Relaxed surfaces of SiTi8 (C2/m)

Miller indices refer to the conventional cell with roughly a = 9.5 Å, b = 4.5 Å, c = 8.2 Å, beta = 125.0°. A slab's termination, or an adsorbate's site, needn't be the most stable one. Unless it was free, the lattice is the bulk crystal's, which may come from another functional.

A (20-1) slab (3 Si and 24 Ti atoms), relaxed in PBEsol with the first 9 atoms held:
27
Lattice="4.4631 0 0 -2.2315 6.6771 0 0 0 27.8654" pbc="T T F"
Ti 0 4.842 12.088
Si 0 0 12.352
Ti 2.232 1.835 12.616
Ti 0 2.577 13.665
Ti 2.232 4.489 13.914
Ti 0 6.334 14.189
Ti 0 0.386 15.254
Ti 2.232 2.232 15.529
Ti 0 4.143 15.777
Ti 2.232 4.921 7.404
Ti 0 1.696 7.783
Si 0 6.643 7.913
Ti 2.232 2.528 8.915
Ti 0 4.304 9.065
Ti 2.232 6.293 9.468
Ti 2.232 0.376 10.602
Ti 0 2.189 10.764
Ti 2.232 4.086 11.012
Ti 2.232 4.853 16.808
Si 2.232 0.048 17.088
Ti 0 1.931 17.321
Ti 2.232 2.661 18.53
Ti 0 4.574 18.692
Ti 2.232 6.459 18.777
Ti 2.232 0.274 20.047
Ti 0 2.296 20.15
Ti 2.232 4.536 20.442

A (010) slab (5 Si and 40 Ti atoms), relaxed in PBEsol:
45
Lattice="8.1525 0 0 2.7144 7.7616 0 0 0 23.6261" pbc="T T F"
Ti 3.78 2.285 6.746
Ti 7.087 5.477 6.746
Ti 5.485 0.134 7.373
Ti 5.382 7.628 7.373
Ti 1.127 2.477 7.456
Ti 6.277 2.829 7.518
Ti 4.59 4.932 7.518
Ti 9.74 5.284 7.456
Si 0 0 7.671
Ti 4.281 1.46 9.305
Ti 6.586 6.301 9.305
Ti 2.725 3.842 9.464
Ti 8.142 3.92 9.464
Ti 1.551 1.179 9.602
Ti 6.998 1.421 9.572
Ti 3.869 6.341 9.572
Ti 9.316 6.583 9.602
Si 5.433 3.881 9.84
Si 0 0 11.813
Ti 5.455 0.055 11.813
Ti 4.088 2.423 11.813
Ti 1.366 2.6 11.813
Ti 6.82 2.687 11.813
Ti 4.047 5.074 11.813
Ti 9.501 5.162 11.813
Ti 6.779 5.339 11.813
Ti 5.412 7.706 11.813
Si 5.433 3.881 13.786
Ti 1.551 1.179 14.025
Ti 9.316 6.583 14.025
Ti 6.998 1.421 14.054
Ti 3.869 6.341 14.054
Ti 2.725 3.842 14.163
Ti 8.142 3.92 14.163
Ti 4.281 1.46 14.322
Ti 6.586 6.301 14.322
Si 0 0 15.956
Ti 6.277 2.829 16.108
Ti 4.59 4.932 16.108
Ti 1.127 2.477 16.17
Ti 9.74 5.284 16.17
Ti 5.485 0.134 16.253
Ti 5.382 7.628 16.253
Ti 3.78 2.285 16.881
Ti 7.087 5.477 16.881

A (001) slab (2 Si and 16 Ti atoms), relaxed in PBEsol with the first 6 atoms held:
18
Lattice="4.4631 0 0 -2.2315 4.7386 0 0 0 26.5808" pbc="T T F"
Ti 0 1.216 11.821
Ti 2.232 3.076 12.184
Ti 2.232 0.159 12.554
Ti 0 2.784 14.027
Si 2.232 4.617 14.386
Ti 2.232 1.712 14.746
Ti 2.232 3.078 7.391
Si 0 4.609 7.839
Ti 0 1.609 8.049
Ti 2.232 4.495 9.563
Ti 2.232 1.537 9.888
Ti 0 3.288 10.276
Ti 0 4.334 16.191
Ti 0 1.405 16.613
Ti 2.232 3.247 16.957
Ti 2.232 1.132 18.468
Ti 0 2.942 18.777
Ti 0 0.063 19.257

A (310) slab (5 Si and 40 Ti atoms), relaxed in PBEsol with the first 9 atoms held:
45
Lattice="8.1525 0 0 -2.719 7.7381 0 0 0 23.6885" pbc="T T F"
Si 0 0 11.844
Ti 2.689 0.001 11.843
Ti 5.464 -0.001 11.845
Ti 4.099 2.59 11.827
Ti 6.806 2.58 11.843
Ti -1.372 5.158 11.846
Ti 4.094 5.165 11.833
Ti 1.34 2.573 11.855
Ti 1.334 5.149 11.862
Ti 7.352 1.871 6.806
Ti -1.463 4.52 7.313
Ti 4.915 2.511 7.44
Ti 1.887 2.513 7.546
Ti 4.076 5.087 7.475
Ti 1.264 5.176 7.505
Ti -2.562 7.42 7.454
Si 2.915 7.612 7.528
Ti 0.22 7.725 7.466
Ti 6.604 1.475 9.429
Ti -1.152 6.177 9.36
Ti 3.853 1.454 9.475
Ti -0.002 3.74 9.5
Ti 1.181 1.062 9.604
Ti 2.732 3.96 9.592
Ti 1.521 6.564 9.614
Si 5.415 3.921 9.714
Ti 4.298 6.491 9.664
Ti 1.136 1.247 14.024
Si 0.018 3.817 13.974
Ti 3.912 1.174 14.075
Ti 2.702 3.778 14.096
Ti 4.253 6.676 14.084
Ti 5.435 3.998 14.189
Ti 1.581 6.284 14.214
Ti 6.586 1.561 14.328
Ti -1.17 6.263 14.26
Ti 3.546 5.225 16.143
Ti 5.214 0.013 16.222
Si 2.519 0.126 16.16
Ti 7.995 0.318 16.235
Ti 4.17 2.562 16.183
Ti 1.357 2.651 16.214
Ti 0.519 5.227 16.248
Ti 6.896 3.218 16.375
Ti -1.919 5.867 16.882

A (11-3) slab (5 Si and 40 Ti atoms), relaxed in PBEsol with the first 13 atoms held:
45
Lattice="5.2377 0 0 -0.5387 12.1242 0 0 0 24.386" pbc="T T F"
Ti 0.204 0.125 10.365
Ti 3.524 4.152 10.351
Ti 1.604 3.244 11.812
Ti -0.313 7.272 11.797
Ti 2.996 11.344 11.841
Si 4.232 2.013 12.193
Ti 2.291 6.048 12.17
Ti 0.397 10.103 12.216
Ti 4.929 4.807 12.545
Ti 1.623 0.782 12.574
Ti 3.001 8.879 12.589
Ti 3.023 3.901 14.021
Ti 4.401 11.998 14.035
Ti 0.829 10.594 7.038
Ti 4.091 1.822 7.337
Ti 0.021 8.315 7.591
Ti 4.881 4.64 7.827
Ti 1.473 0.834 7.852
Ti 1.944 6.243 7.947
Si 2.61 8.807 7.923
Ti 2.207 3.514 8.122
Ti 3.483 11.392 8.078
Ti 4.062 6.748 9.35
Ti 0.228 2.588 9.625
Ti 1.538 10.594 9.614
Ti 2.872 1.33 9.977
Ti 4.194 9.424 9.967
Si 0.878 5.181 10.082
Ti 1.466 7.94 10.142
Ti 1.222 8.211 14.244
Si 1.81 10.97 14.304
Ti 0.354 2.696 14.409
Ti 3.732 6.726 14.419
Ti 2.998 1.438 14.761
Ti 1.15 5.557 14.772
Ti 3.864 9.403 15.036
Ti 1.02 0.513 16.264
Ti 4.442 4.759 16.308
Ti 0.743 9.908 16.439
Ti 1.754 3.192 16.534
Si 0.078 7.343 16.463
Ti 3.045 11.511 16.559
Ti 2.667 7.836 16.795
Ti 4.374 2.205 17.049
Ti 1.858 5.557 17.348

A (111) slab (4 Si and 32 Ti atoms), relaxed in PBEsol with the first 13 atoms held:
36
Lattice="5.2377 0 0 2.3307 8.9973 0 0 0 26.0127" pbc="T T F"
Ti 4.033 2.633 10.709
Ti 2.127 4.229 11.382
Ti 6.173 6.922 11.517
Ti 2.628 0.563 11.687
Ti 0.708 2.144 12.364
Ti 4.731 4.781 12.535
Ti 3.54 7.475 12.67
Ti 4.541 0.073 13.343
Si 3.336 2.706 13.524
Ti 2.132 5.34 13.705
Ti 5.463 6.935 14.378
Ti 1.941 0.632 14.513
Ti 5.965 3.269 14.684
Ti 5.57 3.568 7.52
Si 4.284 6.22 7.792
Ti 1.666 6.279 7.769
Ti 3.028 8.64 8.172
Ti 3.758 1.507 8.264
Ti 2.86 4.078 8.611
Ti 5.517 8.114 9.236
Ti 1.37 2.005 9.558
Ti 5.477 4.874 9.729
Ti 3.21 6.595 10.124
Si 5.193 0.097 10.723
Ti 2.906 7.495 15.524
Ti 4.594 1.221 15.709
Ti 4.02 4.993 15.798
Si 1.405 5.364 16.327
Ti 2.616 2.759 16.363
Ti 5.563 8.014 16.748
Ti 1.174 0.564 17.424
Ti 5.334 3.302 17.508
Ti 2.398 6.996 18.16
Ti 3.777 1.185 18.331
Ti 2.846 4.391 18.317
Ti 4.988 5.981 18.307

A (11-1) slab (3 Si and 24 Ti atoms), relaxed in PBEsol with the first 9 atoms held:
27
Lattice="5.2377 0 0 0.896 6.9829 0 0 0 25.4108" pbc="T T F"
Ti 5.442 3.181 11.211
Si 4.232 5.801 11.417
Ti 2.127 1.437 11.624
Ti 1.623 5.094 12.496
Ti 4.731 0.731 12.691
Ti 3.535 3.422 12.925
Ti 2.132 0.014 13.77
Ti 0.936 2.705 14.005
Ti 4.94 5.325 14.2
Ti 1.939 4.585 7.593
Ti 3.556 6.729 7.668
Si 0.04 0.08 7.766
Ti 4.083 2.678 7.808
Ti 1.46 2.04 8.825
Ti 5.19 4.956 9.104
Ti 3.939 1.016 9.821
Ti 2.904 3.882 10.078
Ti 2.068 6.481 10.062
Si 2.26 4.767 15.114
Ti 3.235 2.174 15.346
Ti 0.12 0.422 15.444
Ti 5.439 3.527 16.375
Ti 3.793 6.376 16.504
Ti 1.598 1.458 17.443
Ti 1.094 5.773 17.501
Ti 2.994 3.932 17.558
Ti 4.211 1.448 17.773

A (100) slab (3 Si and 24 Ti atoms), relaxed in PBEsol with the first 9 atoms held:
27
Lattice="4.4631 0 0 0 8.1525 0 0 0 25.0624" pbc="T T F"
Ti 2.232 2.745 11.231
Si 2.232 5.433 11.232
Ti 2.232 8.122 11.233
Ti 0 1.38 12.546
Ti 0 4.087 12.527
Ti 0 6.773 12.513
Ti 2.232 1.375 13.832
Ti 2.232 4.061 13.818
Ti 2.232 6.768 13.799
Ti 0 5.439 7.443
Ti 0 2.629 7.463
Si 0 8.096 7.686
Ti 2.232 1.221 8.481
Ti 2.232 4.031 8.504
Ti 2.232 6.737 8.553
Ti 0 1.35 9.94
Ti 0 4.097 9.867
Ti 0 6.771 9.968
Si 0 2.717 14.882
Ti 0 0.061 15.086
Ti 0 5.356 15.074
Ti 2.232 2.71 16.293
Ti 2.232 5.489 16.667
Ti 2.232 8.083 16.687
Ti 0 1.405 17.408
Ti 0 4.015 17.4
Ti 0 6.791 17.645

A (31-3) slab (5 Si and 40 Ti atoms), relaxed in PBEsol with the first 11 atoms held:
45
Lattice="8.2226 0 0 2.7656 7.7216 0 0 0 24.3602" pbc="T T F"
Ti 6.571 2.354 10.338
Ti 1.652 1.515 11.798
Ti 5.359 4.075 11.823
Ti 9.001 6.651 11.819
Ti 4.568 1.282 12.204
Si 8.223 3.869 12.18
Ti 3.654 6.457 12.156
Ti 7.445 1.088 12.541
Ti 2.863 3.664 12.537
Ti 6.571 6.224 12.562
Ti 9.874 5.385 14.022
Ti 8.382 3.729 7.328
Ti 4.373 1.637 7.377
Ti 3.596 6.525 7.403
Ti 7.322 1.193 7.805
Ti 6.416 6.522 7.806
Si 2.798 3.85 7.904
Ti 1.943 1.176 8.063
Ti 5.589 3.686 8.081
Ti 9.368 6.128 8.128
Ti 5.415 0.167 9.579
Ti 8.999 2.769 9.644
Ti 4.464 5.359 9.621
Ti 7.362 5.119 9.902
Si 2.781 7.707 9.939
Ti 3.691 2.576 9.991
Ti 5.657 7.539 10.304
Ti 2.005 4.951 10.366
Ti 6.218 2.788 13.994
Ti 2.565 0.2 14.057
Si 5.442 0.032 14.422
Ti 4.532 5.163 14.369
Ti 9.084 2.62 14.458
Ti 3.759 2.38 14.739
Ti 7.446 4.97 14.716
Ti 2.808 7.572 14.781
Ti 7.077 1.611 16.232
Ti 2.634 4.053 16.28
Ti 6.28 6.563 16.297
Si 5.424 3.889 16.456
Ti 1.806 1.217 16.554
Ti 9.123 6.546 16.556
Ti 4.626 1.214 16.957
Ti 8.063 4.01 17.032
Ti 3.85 6.102 16.984

A (110) slab (3 Si and 24 Ti atoms), relaxed in PBEsol with the first 9 atoms held:
27
Lattice="5.2377 0 0 -1.0055 6.9679 0 0 0 25.0281" pbc="T T F"
Si 3.336 1.155 11.22
Ti 4.731 3.453 11.219
Ti 0.936 5.824 11.22
Ti 0.727 1.164 12.508
Ti 2.132 3.454 12.515
Ti 3.54 5.828 12.499
Ti 2.639 0.011 13.793
Ti 4.044 2.3 13.8
Ti 0.225 4.605 13.809
Ti 3.208 4.402 7.431
Ti 1.231 2.285 7.48
Si 4.196 6.881 7.552
Ti 1.549 6.566 7.686
Ti 3.847 1.901 8.631
Ti 0.076 4.576 8.783
Ti 1.115 0.968 9.718
Ti 2.207 3.503 9.846
Ti 3.263 6.07 9.806
Si 1.447 2.292 14.835
Ti 0.114 0.008 15.094
Ti 2.759 4.609 15.101
Ti 3.185 1.024 16.331
Ti -0.324 3.504 16.341
Ti 0.913 5.772 16.885
Ti 2.328 3.303 17.428
Ti 0.556 1.236 17.461
Ti 3.566 5.719 17.622

A (31-2) slab (5 Si and 40 Ti atoms), relaxed in PBEsol with the first 17 atoms held:
45
Lattice="7.0401 0 0 -2.0813 7.9335 0 0 0 27.0493" pbc="T T F"
Ti 1.03 4.835 11.275
Ti 4.593 6.102 11.567
Si 5.625 3.395 11.841
Ti 6.658 0.688 12.115
Ti 3.181 1.955 12.406
Ti 2.135 7.166 12.702
Ti 3.178 4.469 12.969
Ti -0.382 5.717 13.241
Ti 0.661 3.019 13.508
Ti 1.696 0.296 13.804
Ti 5.259 1.564 14.095
Si 4.211 6.79 14.369
Ti 5.243 4.083 14.643
Ti 1.766 5.35 14.935
Ti 2.802 2.628 15.23
Ti 1.763 7.864 15.497
Ti 0.285 1.178 15.769
Ti 5.046 0.245 7.737
Ti 0.277 1.638 7.712
Ti 4.795 2.921 7.915
Ti -0.119 6.875 8.131
Ti 4.197 5.676 8.208
Ti 1.575 4.183 8.428
Ti 2.73 1.268 8.858
Ti -0.913 4.678 9.561
Si 4.879 7.828 9.555
Ti 2.321 6.682 9.805
Ti 4.967 1.443 10.205
Ti 3.517 3.827 10.172
Ti 0.664 2.419 10.339
Ti -0.017 7.565 11.037
Ti -0.745 6.448 16.036
Ti 0.284 3.643 16.371
Si 4.952 2.123 16.752
Ti 3.67 4.598 16.751
Ti 3.892 7.37 17.057
Ti 2.418 1.261 17.547
Ti 1.295 6.264 17.758
Ti -1.133 4.8 18.245
Ti -0.234 1.812 18.524
Ti 1.738 3.846 18.65
Ti -1.137 7.285 18.852
Ti 4.541 0.381 19
Ti 4.123 3.062 19.076
Si 3.565 5.718 19.106

A (31-1) slab (5 Si and 40 Ti atoms), relaxed in PBEsol with the first 15 atoms held:
45
Lattice="7.0401 0 0 2.1628 7.9116 0 0 0 26.8287" pbc="T T F"
Ti 2.448 1.387 11.587
Ti 4.238 6.421 11.714
Ti 3.859 3.522 11.873
Ti 6.758 7.779 12.42
Ti 6.379 4.881 12.579
Ti 6.007 2.003 12.706
Ti 1.797 6.272 13.276
Si 1.415 3.39 13.414
Ti 1.033 0.508 13.552
Ti 3.862 4.777 14.122
Ti 3.49 1.899 14.25
Ti 5.274 6.912 14.408
Ti 6.01 3.257 14.955
Ti 5.631 0.359 15.114
Ti 7.422 5.393 15.241
Ti 1.315 2.365 7.486
Ti 4.085 0.866 7.69
Ti 5.564 6.018 7.695
Ti 5.808 2.945 7.892
Ti 6.647 0.364 8.278
Si 7.739 4.631 8.578
Ti 3.018 3.147 9.088
Ti 3.026 5.883 9.071
Ti 2.219 0.217 9.253
Ti 6.869 6.837 9.823
Ti 5.44 4.545 9.949
Ti 4.98 1.546 10.102
Ti 7.445 2.541 10.209
Si 2.148 7.847 10.944
Ti 1.676 4.999 11.046
Ti 1.153 1.78 15.783
Si 2.844 6.844 15.884
Ti 2.424 4.239 16.62
Ti 4.889 5.234 16.727
Ti 4.43 2.235 16.88
Ti 5.163 7.855 17.005
Ti 7.651 6.563 17.575
Ti 6.852 3.633 17.74
Ti 6.844 0.897 17.758
Si 2.131 2.149 18.251
Ti 3.222 6.415 18.551
Ti 4.062 3.835 18.937
Ti 4.306 0.762 19.133
Ti 5.784 5.914 19.139
Ti 1.514 4.414 19.343

A (310) slab (20 Si and 160 Ti atoms), relaxed in PBEsol with the first 36 atoms held:
180
Lattice="8.2019 0 0 2.6087 30.766 0 0 0 23.6885" pbc="T T F"
Si 0 0 11.844
Ti 2.881 0.415 11.843
Ti 6.219 2.117 11.833
Ti 0.891 2.537 11.845
Ti 3.787 2.965 11.827
Ti 1.812 5.155 11.843
Ti 8.024 7.276 11.846
Si 2.703 7.692 11.844
Ti 5.583 8.107 11.843
Ti 8.921 9.809 11.833
Ti 3.594 10.228 11.845
Ti 6.489 10.657 11.827
Ti 4.514 12.846 11.843
Ti 2.525 14.968 11.846
Si 5.405 15.383 11.844
Ti 8.286 15.798 11.843
Ti 3.422 17.5 11.833
Ti 6.296 17.92 11.845
Ti 9.192 18.348 11.827
Ti 7.217 20.538 11.843
Ti 5.227 22.659 11.846
Si 8.108 23.075 11.844
Ti 2.787 23.49 11.843
Ti 6.125 25.192 11.833
Ti 8.999 25.611 11.845
Ti 3.693 26.04 11.827
Ti 9.92 28.229 11.843
Ti 7.93 30.351 11.846
Ti 7.118 4.726 11.862
Ti 4.686 5.574 11.855
Ti 1.619 12.418 11.862
Ti 7.389 13.266 11.855
Ti 4.321 20.109 11.862
Ti 1.889 20.957 11.855
Ti 7.024 27.801 11.862
Ti 4.592 28.649 11.855
Ti 2.032 0.139 6.8
Ti 4.734 7.831 6.8
Ti 7.437 15.522 6.8
Ti 10.14 23.214 6.8
Ti 7.454 7.571 7.311
Ti 1.955 15.263 7.311
Ti 4.658 22.954 7.311
Ti 7.36 30.646 7.311
Ti 3.449 2.225 7.439
Ti 6.151 9.916 7.439
Ti 8.854 17.608 7.439
Ti 3.355 25.299 7.439
Ti 6.154 2.156 7.478
Si 0.721 2.419 7.529
Ti 7.17 4.783 7.502
Ti 1.723 4.925 7.468
Ti 4.454 5.09 7.547
Ti 2.353 7.651 7.455
Ti 8.857 9.848 7.478
Si 3.423 10.11 7.529
Ti 1.671 12.474 7.502
Ti 4.425 12.616 7.468
Ti 7.156 12.782 7.547
Ti 5.056 15.343 7.455
Ti 3.358 17.54 7.478
Si 6.126 17.802 7.529
Ti 4.373 20.166 7.502
Ti 7.128 20.308 7.468
Ti 9.859 20.473 7.547
Ti 7.759 23.034 7.455
Ti 6.06 25.231 7.478
Si 8.829 25.493 7.529
Ti 7.076 27.857 7.502
Ti 9.831 27.999 7.468
Ti 4.36 28.165 7.547
Ti 10.461 30.726 7.455
Ti 1.909 0.967 9.426
Ti 0.718 6.735 9.362
Ti 4.611 8.658 9.426
Ti 3.42 14.427 9.362
Ti 7.314 16.35 9.426
Ti 6.123 22.118 9.362
Ti 10.017 24.041 9.426
Ti 8.825 29.81 9.362
Ti 2.795 3.57 9.476
Ti 6.238 6.453 9.503
Ti 5.497 11.261 9.476
Ti 8.941 14.144 9.503
Ti 8.2 18.953 9.476
Ti 3.442 21.836 9.503
Ti 2.701 26.644 9.476
Ti 6.144 29.527 9.503
Ti 5.532 3.803 9.59
Ti 8.391 4.086 9.612
Ti 3.315 6.221 9.608
Ti 8.235 11.495 9.59
Ti 2.891 11.778 9.612
Ti 6.018 13.912 9.608
Ti 2.736 19.186 9.59
Ti 5.594 19.469 9.612
Ti 8.721 21.604 9.608
Ti 5.438 26.878 9.59
Ti 8.297 27.161 9.612
Ti 3.221 29.295 9.608
Si 4.61 1.284 9.712
Ti 7.408 1.492 9.666
Si 7.312 8.975 9.712
Ti 1.909 9.183 9.666
Si 1.813 16.667 9.712
Ti 4.611 16.875 9.666
Si 4.516 24.359 9.712
Ti 7.314 24.566 9.666
Ti 3.497 6.2 14.023
Si 6.295 6.408 13.976
Ti 6.199 13.891 14.023
Si 8.997 14.099 13.976
Ti 8.902 21.583 14.023
Si 3.498 21.791 13.976
Ti 3.403 29.274 14.023
Si 6.201 29.482 13.976
Ti 7.589 1.471 14.081
Ti 2.514 3.605 14.077
Ti 5.372 3.888 14.099
Ti 2.09 9.162 14.081
Ti 5.217 11.297 14.077
Ti 8.075 11.58 14.099
Ti 4.793 16.854 14.081
Ti 7.919 18.988 14.077
Ti 2.576 19.271 14.099
Ti 7.495 24.545 14.081
Ti 2.42 26.68 14.077
Ti 5.278 26.963 14.099
Ti 4.666 1.239 14.186
Ti 8.11 4.122 14.212
Ti 7.369 8.93 14.186
Ti 2.611 11.813 14.212
Ti 1.87 16.622 14.186
Ti 5.313 19.505 14.212
Ti 4.572 24.313 14.186
Ti 8.016 27.196 14.212
Ti 1.985 0.956 14.327
Ti 0.794 6.725 14.263
Ti 4.688 8.648 14.327
Ti 3.497 14.416 14.263
Ti 7.39 16.339 14.327
Ti 6.199 22.108 14.263
Ti 10.093 24.031 14.327
Ti 8.902 29.799 14.263
Ti 6.451 2.601 16.141
Ti 0.952 10.293 16.141
Ti 3.654 17.984 16.141
Ti 6.357 25.676 16.141
Ti 0.349 0.04 16.233
Ti 0.98 2.767 16.221
Ti 3.735 2.909 16.187
Si 1.982 5.273 16.159
Ti 4.75 5.535 16.211
Ti 7.456 5.467 16.249
Ti 3.052 7.732 16.233
Ti 3.683 10.458 16.221
Ti 6.437 10.6 16.187
Si 4.685 12.964 16.159
Ti 1.957 13.158 16.249
Ti 7.453 13.227 16.211
Ti 5.755 15.423 16.233
Ti 6.385 18.15 16.221
Ti 9.14 18.292 16.187
Si 7.387 20.656 16.159
Ti 4.659 20.85 16.249
Ti 1.954 20.918 16.211
Ti 8.457 23.115 16.233
Ti 9.088 25.841 16.221
Ti 3.641 25.983 16.187
Si 10.09 28.347 16.159
Ti 7.362 28.541 16.249
Ti 4.656 28.61 16.211
Ti 3.45 0.12 16.377
Ti 6.153 7.812 16.377
Ti 8.856 15.503 16.377
Ti 3.356 23.195 16.377
Ti 0.671 7.552 16.888
Ti 3.374 15.244 16.888
Ti 6.076 22.935 16.888
Ti 8.779 30.627 16.888
